Relaxed surfaces of CsS3Se3 (P-1)

Miller indices refer to the conventional cell with roughly a = 6.1 Å, b = 5.4 Å, c = 29.0 Å, alpha = 104.0°, beta = 96.5°, gamma = 69.8°. A slab's termination, or an adsorbate's site, needn't be the most stable one. Unless it was free, the lattice is the bulk crystal's, which may come from another functional.

A (001) slab (4 Cs, 12 S and 12 Se atoms), relaxed in r2SCAN+rVV10 with the first 17 atoms held:
28
Lattice="5.4095 0 0 2.0923 5.7349 0 0 0 42.653" pbc="T T F"
S 2.853 4.485 14.129
Cs 5.613 2.234 14.438
S 2.34 4.646 16.098
S 3.012 1.495 17.208
S 3.63 3.477 17.209
S 1.631 1.322 18.763
Cs 5.544 4.266 20.11
S 2.587 1.903 20.466
Se 2.964 5.632 22.306
Se 4.613 1.465 22.898
Se 2.196 3.709 23.495
Se 5.306 2.026 25.097
Se 2.889 4.27 25.694
Se 4.538 0.103 26.285
S 4.914 3.832 28.125
Cs 1.958 1.469 28.482
S 5.871 4.413 29.829
Se 4.177 0.361 8.235
Se 2.574 1.951 8.865
Se 5.536 4.243 9.479
Se 3.345 2.533 11.013
Se 6.371 4.745 11.645
Se 2.695 0.65 12.331
S 3.933 2.21 31.41
S 4.486 4.221 31.371
S 5.256 1.137 32.581
Cs 1.903 3.584 34.064
S 4.751 1.334 34.544

A (112) slab (12 Cs, 36 S and 36 Se atoms), relaxed in r2SCAN+rVV10:
84
Lattice="6.6251 0 0 -5.3202 32.209 0 0 0 27.0292" pbc="T T F"
Se 0.994 20.481 7.916
Se 3.512 4.078 8.067
S -4.124 25.396 8.354
Se -2.228 19.434 8.592
Se 0.275 2.994 8.672
Se 2.183 18.616 8.738
S 0.444 30.636 8.84
S 4.753 9.199 8.915
S 4.12 12.974 8.861
Se 4.685 2.243 8.986
S -3.661 27.204 9.136
S -0.069 28.701 9.332
Cs -0.405 16.039 9.367
Cs 1.467 9.396 9.589
Cs -0.777 25.217 9.596
Se -0.821 6.431 9.671
Se -3.427 22.82 9.685
S 2.492 13.771 9.848
Se 0.997 21.92 9.793
Cs -2.856 31.183 9.816
Se 3.575 5.6 9.854
S -1.177 12.166 10.247
S 2.901 15.693 10.436
S 1.508 27.871 10.437
Se 0.429 4.525 10.45
Se -2.136 20.852 10.458
S 0.481 31.732 10.559
S 4.743 10.23 10.656
Se 0.912 1.945 12.323
Se -1.714 18.143 12.264
S 2.25 7.227 12.398
S -0.186 23.263 12.404
S 1.458 10.977 12.823
S -2.118 28.737 12.78
Se 1.764 17.138 12.948
Se 4.383 1.015 13
S -2.74 26.757 12.951
Se -0.449 16.298 13.133
S 0.241 25.135 13.105
Se 2.185 0.206 13.338
Cs -1.045 7.203 13.381
Cs 3.591 13.807 13.353
Cs 1.142 29.607 13.649
Se 3.232 4.395 13.691
Cs -3.494 23.003 13.676
S -0.144 11.674 13.925
Se 0.546 20.512 13.896
Se 1.033 3.586 14.029
S 2.836 10.052 14.078
Se -1.667 19.672 14.081
S 2.215 8.073 14.249
S -1.361 25.833 14.207
S 0.283 13.546 14.625
S -2.154 29.583 14.631
Se 4.505 2.655 14.706
Se 1.811 18.667 14.765
S 1.979 26.579 16.373
S -0.384 5.077 16.471
Se 4.988 0.076 16.579
S -1.411 8.938 16.592
Se 2.233 15.958 16.572
S -2.804 21.117 16.593
S 1.274 24.644 16.782
Cs 2.953 5.627 17.214
Se -0.9 14.89 17.237
S -2.395 23.039 17.182
Se -3.478 31.21 17.175
Se 3.523 13.989 17.344
Cs 0.874 11.593 17.433
Cs -1.37 27.414 17.44
Se 0.918 30.379 17.359
S 0.165 8.109 17.697
Cs 0.502 20.771 17.663
S 3.758 9.605 17.893
Se 0.732 2.358 18.043
S 1.969 27.611 18.114
S -0.347 6.174 18.189
S 2.602 23.835 18.168
Se -2.087 18.194 18.291
Se 5.142 1.607 18.357
Se 2.325 17.376 18.437
S 4.221 11.414 18.675
Se 1.905 0.522 18.962
Se -0.897 16.329 19.114

A (11-2) slab (12 Cs, 36 S and 36 Se atoms), relaxed in r2SCAN+rVV10 with the first 32 atoms held:
84
Lattice="6.6251 0 0 -2.9038 28.2044 0 0 0 30.3029" pbc="T T F"
Cs 4.208 4.897 12.48
Cs -0.624 10.637 12.848
Cs 2.845 19.015 12.798
S 1.34 23.397 13.127
Cs -1.987 24.756 13.165
S 2.67 11.075 14.071
S 1.365 25.207 14.064
Se 1.734 2.872 14.247
S 3.933 7.994 14.221
Se 6.028 0.073 14.314
Se 4.627 14.18 14.253
Se 0.218 17.078 14.39
S 2.274 9.154 14.636
S 0.799 21.983 14.562
Se 6.167 2.351 14.964
Se 4.646 16.435 15.009
Se 1.491 13.7 15.294
Se -0.029 27.784 15.339
S 5.338 8.152 15.74
S 3.863 20.981 15.667
Se -0.705 13.056 15.913
Se 3.013 1.857 15.989
Se 1.511 15.955 16.05
S 2.205 22.141 16.082
Se -2.222 27.263 16.056
S 4.773 4.928 16.239
S 3.467 19.06 16.232
Cs 1.499 5.379 17.137
S 4.798 6.737 17.176
Cs 3.293 11.12 17.505
Cs 0.136 19.498 17.455
Cs 1.93 25.238 17.823
Cs 2.012 10.167 8.432
S 4.045 22.858 8.66
S 5.29 10.533 9.407
Cs 0.749 23.67 9.436
Se 4.529 2.451 9.505
Se 0.625 13.668 9.507
S -2.534 24.709 9.502
Se -0.721 27.815 9.535
S -0.155 7.397 9.606
Se 2.863 16.588 9.624
Se 2.313 1.901 10.104
S 4.88 8.63 10.057
S 3.55 21.485 10.137
Se 0.65 15.966 10.177
Se 4.118 13.226 10.602
Se 2.733 27.366 10.619
S -0.011 20.334 11.021
S 1.321 7.594 11.064
Se 5.763 1.451 11.247
Se 1.9 12.616 11.213
Se 4.13 15.504 11.289
Se 0.521 26.866 11.32
S -0.422 18.431 11.6
S -1.562 21.57 11.574
S 0.856 4.396 11.744
S 0.849 6.245 12.584
S -1.337 23.889 17.718
S -1.343 25.739 18.559
S 1.075 8.565 18.729
S -0.066 11.704 18.703
Se 5.616 3.269 18.983
Se 2.007 14.631 19.014
Se 3.278 0.48 19.056
Se 4.238 17.519 19.09
S -1.809 22.541 19.239
S -0.476 9.801 19.282
Se 3.405 2.769 19.684
Se 2.02 16.909 19.701
Se -1.137 14.169 20.126
Se 0.103 0.03 20.199
S 2.587 8.65 20.166
S 1.258 21.505 20.245
Se 3.274 13.547 20.679
S -0.333 22.738 20.697
Se 0.234 2.32 20.768
S 2.047 5.426 20.801
Se -1.113 16.467 20.796
Se 1.609 27.684 20.798
Cs 5.389 6.465 20.867
S 0.847 19.602 20.896
S 2.093 7.277 21.643
Cs 4.126 19.968 21.871

A (01-4) slab (12 Cs, 36 S and 36 Se atoms), relaxed in r2SCAN+rVV10:
84
Lattice="6.1047 0 0 -2.0297 31.4686 0 0 0 28.767" pbc="T T F"
Se 1.17 10.786 8.158
Se 3.187 26.856 8.274
Se 3.172 9.638 8.585
S 3.989 20.341 8.603
S 2.351 4.375 8.671
Se -0.944 25.654 8.711
Se 4.395 23.404 9.011
S 1.476 2.601 9.064
Se 2.383 7.43 9.156
S 0.337 16.919 9.27
Cs 3.49 13.761 9.376
Cs -0.39 29.834 9.465
S 4.416 17.221 9.687
S 4.697 0.18 9.897
Cs 0.957 20.868 9.981
Cs 5.409 5.107 10.152
Se 0.286 11.121 10.33
S 4.06 19.174 10.266
Se 2.211 27.026 10.432
Se 1.457 24.781 10.728
Se -0.456 8.924 10.869
S 4.113 1.851 10.955
S 2.03 1.962 10.97
S 1.209 16.111 10.961
S 2.633 30.021 11.142
S 0.489 14.2 11.17
Se 3.477 23.586 11.167
Se 1.637 7.855 11.343
Se 2.966 12.962 12.796
Se -1.015 28.847 12.885
S 4.09 6.617 13.043
S -0.147 22.415 12.971
S 3.358 4.712 13.209
Se 5.038 11.901 13.327
S 0.626 19.14 13.273
Se 0.984 27.668 13.431
S 2.691 18.987 13.626
Se 0.216 25.434 13.744
Se 4.277 9.707 13.824
Cs -0.921 15.964 13.832
Cs 3.466 0.223 14.082
S -0.149 20.798 14.224
S 0.376 2.224 14.543
Cs 2.865 22.799 14.685
Cs 1.148 7.058 14.935
Se 2.054 13.315 14.943
Se 4.086 29.057 15.023
S 3.641 4.035 15.141
Se 3.317 26.823 15.336
Se 1.293 11.121 15.44
S 5.705 3.882 15.494
S 2.974 18.31 15.558
S 2.241 16.405 15.724
S 0.373 0.607 15.796
Se -0.788 25.643 15.882
Se 3.365 10.06 15.971
Se 4.694 15.167 17.424
S -0.262 8.822 17.597
S 1.669 24.47 17.625
Se 0.825 30.905 17.6
S 5.122 6.911 17.806
S 4.302 21.06 17.797
S 2.219 21.171 17.812
Se 0.683 14.098 17.898
Se 2.845 29.71 18.039
Se 2.09 27.465 18.335
Se -0.059 11.901 18.437
S 2.271 3.848 18.501
Cs 0.923 17.915 18.615
Cs 5.375 2.154 18.786
S 1.634 22.842 18.87
S 1.916 5.801 19.08
Cs -1.413 24.656 19.302
Cs 2.841 9.261 19.391
S -0.11 6.103 19.497
Se 3.949 15.592 19.611
S -1.249 20.421 19.703
Se -0.093 31.087 19.756
S 3.98 18.647 20.096
Se -0.858 28.836 20.056
S 2.342 2.681 20.164
Se 3.159 13.384 20.182
Se 1.115 27.634 20.493
Se 5.162 12.236 20.609

A (01-4) slab (20 Cs, 60 S and 60 Se atoms), relaxed in r2SCAN+rVV10:
140
Lattice="6.1047 0 0 -2.0297 31.4686 0 0 0 37.8279" pbc="T T F"
Se 1.148 10.866 8.116
Se 3.203 26.814 8.301
Se 3.155 9.717 8.515
S 2.356 4.478 8.576
S 3.996 20.375 8.688
Se -0.924 25.634 8.775
S 1.488 2.689 8.918
Se 2.37 7.506 9.087
Se 4.422 23.385 9.129
S 0.479 16.981 9.186
Cs 3.545 13.753 9.33
Cs -0.362 29.792 9.396
S 4.54 17.198 9.538
S 4.719 0.169 9.744
Cs 5.41 5.162 10.097
Cs 0.966 20.867 10.126
Se 0.294 11.192 10.301
S 4.088 19.086 10.257
Se 2.228 27.036 10.455
S 4.142 1.867 10.765
S 2.062 1.996 10.798
Se -0.463 8.997 10.829
Se 1.474 24.797 10.799
S 1.315 16.161 10.895
S 2.674 30.044 11.034
S 0.562 14.263 11.095
Se 1.63 7.924 11.278
Se 3.484 23.611 11.275
Se 3.023 13.02 12.776
Se -0.985 28.874 12.854
S 4.079 6.712 12.953
S 3.298 4.832 13.137
S -0.136 22.464 13.148
Se 5.094 11.969 13.321
S 0.708 19.223 13.438
Se 1.012 27.718 13.439
Cs -0.868 16.031 13.707
S 2.779 19.16 13.652
Se 4.328 9.784 13.846
Se 0.249 25.49 13.809
Cs 3.493 0.279 13.906
S 0.419 2.263 14.224
S -0.085 20.862 14.416
Cs 1.172 7.237 14.881
Se 2.109 13.39 14.926
Cs 2.889 22.891 14.864
S 3.777 4.127 15.025
Se 4.111 29.143 14.987
S -0.242 3.995 15.124
Se 1.359 11.199 15.443
Se 3.351 26.922 15.367
S 3.172 18.371 15.539
S 0.399 0.738 15.584
S 2.329 16.513 15.628
Se -0.754 25.749 15.94
Se 3.432 10.149 15.999
Se 4.801 15.211 17.254
Se 0.832 31.11 17.375
S -0.179 8.89 17.608
S 1.703 24.66 17.74
S 5.074 7.045 17.786
Se 0.772 14.189 17.853
Se 2.838 29.945 17.941
S 4.429 21.334 18.177
S 2.35 21.412 18.152
Cs 0.888 18.17 18.282
Se 2.074 27.725 18.322
Cs 5.323 2.521 18.391
Se 0.036 12.008 18.428
S 2.246 4.499 18.739
S 1.689 23.128 19.089
Se 3.899 15.619 19.4
Cs -1.388 25.105 19.437
Cs 3.047 9.456 19.546
Se -0.169 31.37 19.506
S 1.585 6.214 19.676
S 5.61 6.292 19.651
Se -0.933 29.15 19.887
Se 3.163 13.438 19.975
S -1.139 20.582 20.042
S 2.232 2.967 20.087
S 4.114 18.737 20.22
Se 1.073 27.985 20.453
Se 5.239 12.415 20.574
Se 0.503 17.477 21.829
Se 4.689 1.878 21.888
S 1.606 11.113 22.199
S 3.536 26.888 22.243
S 0.763 9.255 22.289
Se 2.576 16.427 22.384
Se 0.584 0.705 22.461
S 4.177 23.632 22.704
S 0.158 23.5 22.803
Se 3.899 29.952 22.841
Se 1.826 14.237 22.902
Cs 2.763 20.39 22.947
Cs 1.046 4.735 22.964
S 4.02 6.764 23.412
S 3.516 25.363 23.604
Cs 0.442 27.348 23.922
Se 3.686 2.136 24.019
Se -0.393 17.843 23.982
Cs 4.803 11.596 24.121
S 1.156 8.467 24.175
S 3.227 8.403 24.39
Se 0.894 31.377 24.389
Se 4.946 15.658 24.507
S 4.071 5.162 24.68
S 0.637 22.795 24.691
S -0.144 20.915 24.875
Se 2.89 30.221 24.974
Se 0.912 14.606 25.052
Se 0.451 4.016 26.552
Se 2.305 19.703 26.55
S 3.372 13.364 26.732
S -0.769 29.051 26.794
S 2.62 11.465 26.933
Se 2.461 2.83 27.029
Se 4.398 18.629 26.999
S 1.873 25.63 27.03
S -0.207 25.759 27.063
Se 1.707 0.59 27.373
Se 3.64 16.434 27.527
S -0.153 8.54 27.571
Cs 2.969 6.759 27.702
Cs 4.629 22.465 27.731
S -0.784 27.458 28.084
S -0.605 10.428 28.29
Cs 2.267 29.303 28.432
Cs 0.39 13.873 28.498
S 3.456 10.645 28.642
Se 5.618 4.242 28.699
Se 1.565 20.121 28.741
S 2.447 24.937 28.91
Se 4.859 1.992 29.053
S -0.061 7.251 29.14
Se 0.779 17.909 29.313
S 1.579 23.148 29.252
Se 0.732 0.812 29.527
Se 2.787 16.76 29.712

A (001) slab (4 Cs, 12 S and 12 Se atoms), relaxed in r2SCAN+rVV10 with the first 17 atoms held:
28
Lattice="5.4095 0 0 2.0923 5.7349 0 0 0 42.5944" pbc="T T F"
S 4.914 3.832 14.009
Cs 1.958 1.469 14.365
S 5.871 4.413 15.712
S 3.871 2.258 17.267
S 4.49 4.239 17.267
S 5.162 1.089 18.378
Cs 1.889 3.501 20.038
S 4.649 1.249 20.347
Se 4.785 5.082 22.128
Se 1.117 0.973 22.832
Se 4.103 3.194 23.417
Se 1.959 1.483 24.997
Se 4.945 3.703 25.582
Se 3.37 5.33 26.285
S 1.414 3.427 28.067
Cs 4.174 1.176 28.376
S 6.31 3.588 30.036
Se 2.91 5.566 8.192
Se 4.604 1.429 8.758
Se 2.136 3.71 9.398
Se 5.271 2.008 10.944
Se 2.885 4.25 11.58
Se 4.532 0.092 12.171
S 1.487 0.508 31.212
S 2.199 2.515 31.21
S 5.178 0.48 32.347
Cs 4.911 3.838 33.66
S 5.564 0.44 34.338

A (102) slab (12 Cs, 36 S and 36 Se atoms), relaxed in r2SCAN+rVV10:
84
Lattice="5.4095 0 0 0.2144 30.7244 0 0 0 31.2297" pbc="T T F"
Se 1.627 26.044 8.038
Se 0.973 10.627 8.076
Cs 1.537 20.721 8.466
Cs 1.363 5.156 8.717
S 4.344 2.47 9.137
Se 1.886 12.535 9.166
Se 1.943 8.894 9.323
Se 2.416 27.934 9.284
S 2.92 1.008 9.422
S 4.306 16.522 9.449
Se 2.358 24.309 9.428
S 3.115 18.076 10.109
S 4.309 21.773 10.219
S 3.994 6.481 10.342
S 3.801 14.822 10.424
S 3.969 30.275 10.563
S 4.794 3.309 11.002
Se 0.764 27.986 10.951
Se 0.483 12.588 11.055
Se 0.761 24.341 11.171
Se 0.636 8.895 11.289
S 3.467 4.833 11.426
S 5.188 20.379 11.435
S 3.758 18.951 11.901
Cs 1.082 16.052 12.347
Se 1.446 10.847 12.387
Se 1.508 26.241 12.391
Cs 1.268 0.77 12.603
Se 3.503 12.977 13.434
Cs 3.553 22.971 13.403
Se 3.74 28.373 13.414
Cs 3.55 7.663 13.655
S 0.959 4.725 14.153
S 4.947 3.298 14.662
Se 4.043 14.914 14.72
S 1.133 18.971 14.698
Se 4.394 11.219 14.758
Se 4.447 26.578 14.805
Se 4.337 30.217 14.812
S 5.246 20.462 15.295
S 0.983 24.112 15.36
S 0.803 8.797 15.555
S 0.636 17.25 15.675
S 0.456 1.935 15.87
S 1.603 5.585 15.934
Se 2.726 26.555 16.417
Se 2.616 30.194 16.425
S 0.306 7.077 16.532
Se 2.805 11.133 16.509
Se 2.454 14.828 16.472
S 1.902 22.749 16.567
S 0.481 21.323 17.077
Cs 3.298 18.384 17.575
Cs 3.296 3.077 17.827
Se 3.346 13.07 17.796
Se 3.323 28.399 17.816
Cs 5.581 25.278 18.627
Se 5.402 15.2 18.843
Se 5.556 30.531 18.839
Cs 0.357 9.995 18.882
S 3.091 7.096 19.329
S 1.66 5.669 19.794
S 3.382 21.215 19.804
Se 0.803 17.153 19.94
Se 0.678 1.707 20.059
Se 0.957 13.459 20.175
S 2.055 22.739 20.228
Se 0.889 28.786 20.279
S 3.094 26.497 20.667
S 3.047 11.226 20.805
S 2.854 19.567 20.888
S 2.54 4.275 21.011
S 3.734 7.972 21.12
Se 4.491 1.738 21.802
S 2.543 9.526 21.781
S 3.929 25.04 21.808
Se 4.906 17.153 21.907
Se 4.647 28.838 21.945
Se 4.963 13.513 22.064
S 2.505 23.578 22.092
Cs 5.486 20.892 22.513
Cs 5.312 5.327 22.764
Se 5.221 0.003 23.192
Se 0.466 15.421 23.154

A (1-12) slab (16 Cs, 48 S and 48 Se atoms), relaxed in r2SCAN+rVV10 with the first 44 atoms held:
112
Lattice="9.4428 0 0 2.5116 28.242 0 0 0 29.6766" pbc="T T F"
Se 7.118 3.419 12.37
Se 8.517 17.638 12.443
S 5.649 7.016 12.628
S 5.807 19.445 12.559
S 4.536 5.31 12.707
Cs 0.752 5.674 12.747
Cs 2.335 19.773 12.702
S 2.751 8.617 12.945
S 5.812 22.651 13.469
Cs 6.229 11.496 13.712
Cs 7.811 25.595 13.667
S 4.028 25.958 13.706
S 2.915 24.252 13.785
S 2.757 11.824 13.855
Se 9.49 13.63 13.971
Se 10.889 27.849 14.043
S 3.067 9.918 14.518
Se 3.75 2.494 14.717
Se 7.491 3.091 14.682
S 4.117 22.789 14.66
Se 5.059 16.611 14.776
Se 8.78 17.198 14.757
Se 4.081 14.449 14.919
Se 7.802 15.035 14.901
Se 2.859 0.313 14.995
Se 6.599 0.91 14.96
S 8.744 8.858 15.017
S 9.794 21.729 15.159
Se 1.972 3.797 15.633
Se 3.372 18.017 15.706
S 10.104 19.823 15.822
S 9.947 7.394 15.892
S 8.833 5.689 15.97
Cs 5.05 6.052 16.01
Cs 6.632 20.151 15.965
S 7.049 8.995 16.208
S 10.11 23.029 16.732
Cs 2.666 25.973 16.93
Cs 1.084 11.874 16.975
S 7.212 24.631 17.048
S 8.325 26.336 16.97
S 7.054 12.202 17.118
Se 4.344 14.008 17.234
Se 5.744 28.227 17.307
Se 4.509 1.736 8.076
Se 5.437 13.902 8.535
Se 6.26 16.08 8.513
Se 6.386 27.778 8.475
S 9.397 7.917 8.6
S 10.974 20.962 8.828
Se 2.656 3.045 8.99
Se 4.358 17.399 9.187
S 1.237 6.53 9.417
S 11.043 19.022 9.428
S 9.725 4.721 9.46
Cs 5.971 5.144 9.519
Cs 7.664 19.708 9.573
S 7.819 8.182 9.934
S 11.174 22.276 10.412
S 8.189 23.84 10.41
Cs 3.291 25.538 10.367
S 9.129 25.645 10.373
Cs 1.908 11.207 10.46
S 7.937 11.45 10.637
Se 5.302 13.345 10.808
Se 6.717 27.476 10.779
Se 3.146 2.741 11.284
Se 8.856 2.125 11.384
S 8.281 9.588 11.38
Se 10.189 16.252 11.47
Se 4.46 16.917 11.504
S 9.366 22.539 11.487
Se 3.496 14.737 11.559
Se 2.363 0.54 11.655
Se 9.224 14.097 11.676
S 4.448 8.486 11.758
Se 10.471 28.205 11.754
S 5.473 21.35 11.903
S 7.388 10.297 17.774
Se 2.39 3.442 17.922
S 8.413 23.161 17.919
Se 7.987 2.864 18.021
Se 3.637 17.55 18.001
Se 9.366 16.909 18.118
S 3.496 9.108 18.189
Se 8.402 14.729 18.172
Se 2.672 15.394 18.207
Se 1.494 1.279 18.292
S 4.58 22.059 18.297
Se 7.204 0.663 18.393
Se 6.144 4.171 18.898
Se 7.559 18.302 18.869
S 4.924 20.197 19.04
Cs 10.953 20.439 19.217
S 3.732 6.002 19.304
Cs 9.57 6.108 19.309
S 4.672 7.806 19.267
S 1.687 9.371 19.264
S 5.043 23.464 19.742
Cs 5.198 11.938 20.104
S 1.818 12.625 20.249
Cs 6.89 26.502 20.158
S 3.137 26.926 20.216
S 11.624 25.116 20.26
Se 8.504 14.247 20.49
Se 7.694 0.36 20.687
S 1.888 10.684 20.848
Se 7.424 17.745 21.141
S 3.465 23.729 21.077
Se 6.475 3.868 21.202
Se 6.602 15.567 21.164
Se 5.841 1.669 21.6

A (10-2) slab (12 Cs, 36 S and 36 Se atoms), relaxed in r2SCAN+rVV10:
84
Lattice="5.4095 0 0 -2.7455 29.9239 0 0 0 31.8655" pbc="T T F"
S -1.604 17.689 8.317
Se 4.002 12.439 8.47
S -1.209 19.656 8.58
Se 1.051 27.061 8.591
S 3.512 3.935 8.667
Se 2.927 14.479 8.735
S 4.565 2.209 8.797
Se -1.175 26.473 9.13
Se 1.056 29.441 9.147
S 4.543 5.426 9.636
Se 2.852 10.98 9.908
S 3.027 20.484 10.056
Cs 1.037 17.654 10.395
Cs 1.521 23.817 10.403
Cs 0.335 8.496 10.814
Se 3.821 15.16 10.83
Cs 1.665 2.423 11.268
Se -1.075 26.357 11.474
Se 1.15 29.301 11.498
S 4.45 5.184 11.725
S -1.688 19.977 11.988
Se 3.622 11.645 12.057
Se -1.042 28.663 12.116
Se 2.575 13.782 12.296
S 2.726 5.989 12.52
S -0.218 21.353 12.481
S -1.118 23.184 12.522
S 3.013 7.988 12.884
S 0.459 15.854 13.42
S 1.001 17.758 13.933
S 4.527 2.33 13.999
Se 1.878 25.043 14.038
Se 1.113 10.262 14.105
S 0.241 0.653 14.178
Se 0.241 12.457 14.312
Se 1.962 27.363 14.407
S 0.274 3.902 14.734
S -0.467 18.54 15.155
Se -0.515 8.998 15.253
Cs 2.643 21.523 15.263
Se -0.007 24.338 15.265
Cs 3.135 15.441 15.712
Cs 2.489 6.502 16.153
Cs 2.981 0.42 16.603
Se 0.73 12.944 16.613
Se -2.524 27.528 16.6
S 0.681 3.403 16.711
S -0.06 18.041 17.132
Se 0.916 24.503 17.458
Se -0.027 9.485 17.553
S -0.027 21.29 17.687
Se -0.899 11.68 17.76
Se 1 26.823 17.827
S 4.623 4.185 17.933
S 1.097 19.612 17.867
S -0.245 6.088 18.446
S 2.611 13.954 18.981
S 2.898 15.953 19.346
S -1.413 28.682 19.343
S 0.432 0.59 19.384
Se 3.049 8.161 19.569
Se -1.489 23.203 19.749
Se 2.002 10.297 19.809
S 1.902 1.966 19.878
S 1.174 16.758 20.14
Se 1.728 22.566 20.367
Se -1.456 25.51 20.392
Cs -1.45 19.52 20.598
Se 1.803 6.782 21.036
Cs -0.121 13.447 21.052
Cs 4.587 4.288 21.47
Cs 1.358 28.049 21.462
S 2.597 1.458 21.809
Se 2.771 10.963 21.957
S 1.081 16.516 22.23
Se 1.823 22.425 22.719
Se -1.356 25.393 22.735
Se 2.697 7.464 23.131
S 1.059 19.733 23.069
S 2.112 18.007 23.199
S 1.423 2.287 23.286
Se 1.828 24.806 23.275
Se 1.622 9.504 23.395
S 1.819 4.253 23.548

A (1-10) slab (16 Cs, 48 S and 48 Se atoms), relaxed in r2SCAN+rVV10:
112
Lattice="9.4428 0 0 3.3592 28.2498 0 0 0 32.6031" pbc="T T F"
S 3.415 18.275 8.687
Cs 9.529 18.961 8.926
S 3.382 20.287 8.976
Se 1.946 13.022 9.283
Se 2.411 15.317 9.493
Se 8.096 26.801 9.599
Se 5.447 0.753 9.843
S 9.866 22.253 10.617
Cs 4.819 24.114 10.826
Se 3.537 1.809 10.923
S 3.44 20.825 10.945
S 10.665 24.103 10.864
Se 10.142 16.047 11.021
S 6.984 19.49 11.265
Se 2.588 12.226 11.38
S 7.484 17.545 11.59
Se 8.232 25.863 11.741
S 1.083 3.232 11.796
S 10.88 20.892 11.772
S 10.213 6.507 12.008
Cs 4.108 17.527 12.003
Cs 6.833 3.757 12.079
S 2.095 4.953 12.25
Se 10.189 12.814 12.716
Se 11.953 26.43 12.807
Se 6.384 26.982 12.847
S 7.449 20.649 12.923
Se 9.429 0.397 12.99
Se 3.884 0.915 13.084
Se 10.718 15.109 13.141
Se 6.191 11.981 13.15
Se 7.196 14.07 13.474
S 8.814 6.375 13.557
S 4.638 22.115 13.931
Cs 2.688 9.539 14.017
Cs 9.446 23.392 14.076
S 5.741 23.821 14.127
S 5.926 20.529 14.326
Se 7.779 1.288 14.472
S 8.671 9.549 14.515
Se 5.478 15.337 14.518
S 5.262 6.393 14.683
Se 3.131 25.498 14.877
Cs 8.543 17.88 15.011
S 5.231 3.098 15.133
S 9.285 7.696 15.083
S 2.511 19.237 15.127
Cs 1.542 3.219 15.242
S 2.576 17.195 15.151
Se 6.086 11.057 15.295
S 6.302 4.791 15.505
S 3.362 6.365 15.548
Se 10.012 11.895 15.919
Se 7.022 25.963 16.039
Se 4.287 12.34 16.258
Se 1.675 13.98 16.345
Se 10.889 26.397 16.301
Se 7.874 28.173 16.302
Se 8.382 0.357 16.564
Se 5.392 14.425 16.684
S 2.6 19.955 17.055
S 9.102 21.529 17.098
Se 9.318 15.263 17.308
Cs 4.42 23.101 17.361
S 3.451 7.083 17.476
S 3.385 9.126 17.453
S 6.12 18.624 17.52
S 10.173 23.222 17.47
Cs 6.861 8.44 17.592
Se 2.831 0.822 17.727
S 10.142 19.927 17.92
Se 9.926 10.983 18.085
S 6.733 16.771 18.088
Se 7.625 25.032 18.131
S 9.479 5.791 18.277
S 9.663 2.499 18.476
Cs 5.959 2.928 18.527
Cs 3.274 16.781 18.586
S 1.324 4.205 18.672
S 6.59 19.945 19.046
Se 8.208 12.25 19.129
Se 4.686 11.211 19.462
Se 9.214 14.339 19.453
Se 11.52 25.405 19.519
Se 5.975 25.923 19.613
S 7.955 5.671 19.68
Se 12.379 27.588 19.756
Se 6.811 28.14 19.796
Se 5.215 13.506 19.887
S 3.867 21.367 20.353
Cs 8.571 22.563 20.524
Cs 1.853 8.793 20.6
S 5.191 19.813 20.595
S 4.524 5.429 20.831
S 4.878 23.088 20.807
Se 7.173 0.457 20.862
S 7.92 8.776 21.013
Se 3.374 14.094 21.223
S 8.42 6.83 21.338
Se 5.263 10.273 21.582
S 4.74 2.217 21.739
S 2.521 5.495 21.659
Se 11.867 24.511 21.68
Cs 1.142 2.206 21.777
S 5.539 4.067 21.986
Se 9.958 25.567 22.76
Se 10.668 27.769 23.004
Se 3.55 11.003 23.11
Se 4.015 13.298 23.32
S 2.58 6.033 23.627
Cs 5.875 7.359 23.677
S 2.547 8.045 23.916

A (10-3) slab (12 Cs, 36 S and 36 Se atoms), relaxed in r2SCAN+rVV10 with the first 54 atoms held:
84
Lattice="5.4095 0 0 0.5717 32.369 0 0 0 34.7829" pbc="T T F"
Cs 2.798 31.008 12.994
Se 5.628 28.424 13.082
S 0.679 14.352 13.16
S 5.218 19.651 13.244
Se 5.543 10.721 13.314
Se 4.653 24.943 13.535
S 4.261 21.417 13.589
Se 4.81 7.169 13.735
S 0.313 1.547 13.757
S 1.192 16.139 14.003
Cs 2.296 4.569 14.062
Se 3.96 27.129 14.145
Se 2.236 23.306 15.183
S 4.432 1.927 15.325
Cs 3.328 13.496 15.266
Se 0.814 10.896 15.593
S 5.311 16.518 15.571
S 1.934 29.017 15.739
Se 1.543 25.491 15.793
Se 5.491 7.344 16.014
S 0.978 30.784 16.084
S 4.945 3.714 16.168
Se 0.567 22.011 16.246
Cs 3.397 19.426 16.335
Se 4.649 9.475 16.652
S 2.359 32.044 17.01
S 0.52 15.529 17.288
Se 3.067 5.73 17.646
Cs 4.891 28.147 17.964
S 2.771 11.491 18.131
Se 2.311 25.563 18.052
S 1.901 16.79 18.214
Se 2.226 7.86 18.285
Se 1.336 22.082 18.505
S 0.944 18.557 18.56
Se 1.492 4.308 18.705
S 2.977 31.055 18.728
Cs 4.388 1.708 19.032
S 3.284 13.278 18.974
Se 0.643 24.268 19.116
Cs 5.42 10.636 20.237
Se 4.328 20.445 20.153
S 1.687 31.435 20.295
S 1.993 13.658 20.541
Se 2.907 8.036 20.564
S 4.027 26.156 20.709
Se 3.635 22.631 20.764
Se 2.174 4.483 20.984
S 1.628 0.853 21.138
S 3.07 27.923 21.054
Se 2.66 19.15 21.217
Cs 5.489 16.566 21.305
Se 1.332 6.614 21.622
S 4.451 29.183 21.981
S 3.413 17.134 8.373
S 3.783 18.902 9.258
Se 5.427 26.297 10.178
Cs 0.648 16.345 10.291
S 5.397 31.635 10.698
Se 4.903 28.526 10.824
S 3.833 0.99 11.019
S 2.759 19.108 11.034
Se 3.884 24.947 11.293
Cs 1.382 22.275 11.49
S 5.09 2.36 11.95
Se 0.907 8.621 12.692
S 3.756 18.281 12.708
S 2.625 12.852 22.352
Se 5.139 2.794 22.567
Cs 1.494 25.354 22.817
Se 4.407 22.643 23.004
Se 4.47 4.982 23.296
S 3.878 14.223 23.284
Se 3.392 19.057 23.475
S 2.887 15.948 23.604
Se 3.709 1.41 23.843
S 5.037 28.258 23.778
Cs 1.653 31.144 23.956
Se 2.868 21.285 24.119
Se 0.191 5.067 25.356
S 3.841 28.794 25.372
Se 4.73 1.538 25.981
S 4.277 30.655 26.016
Se 4.213 3.71 26.655
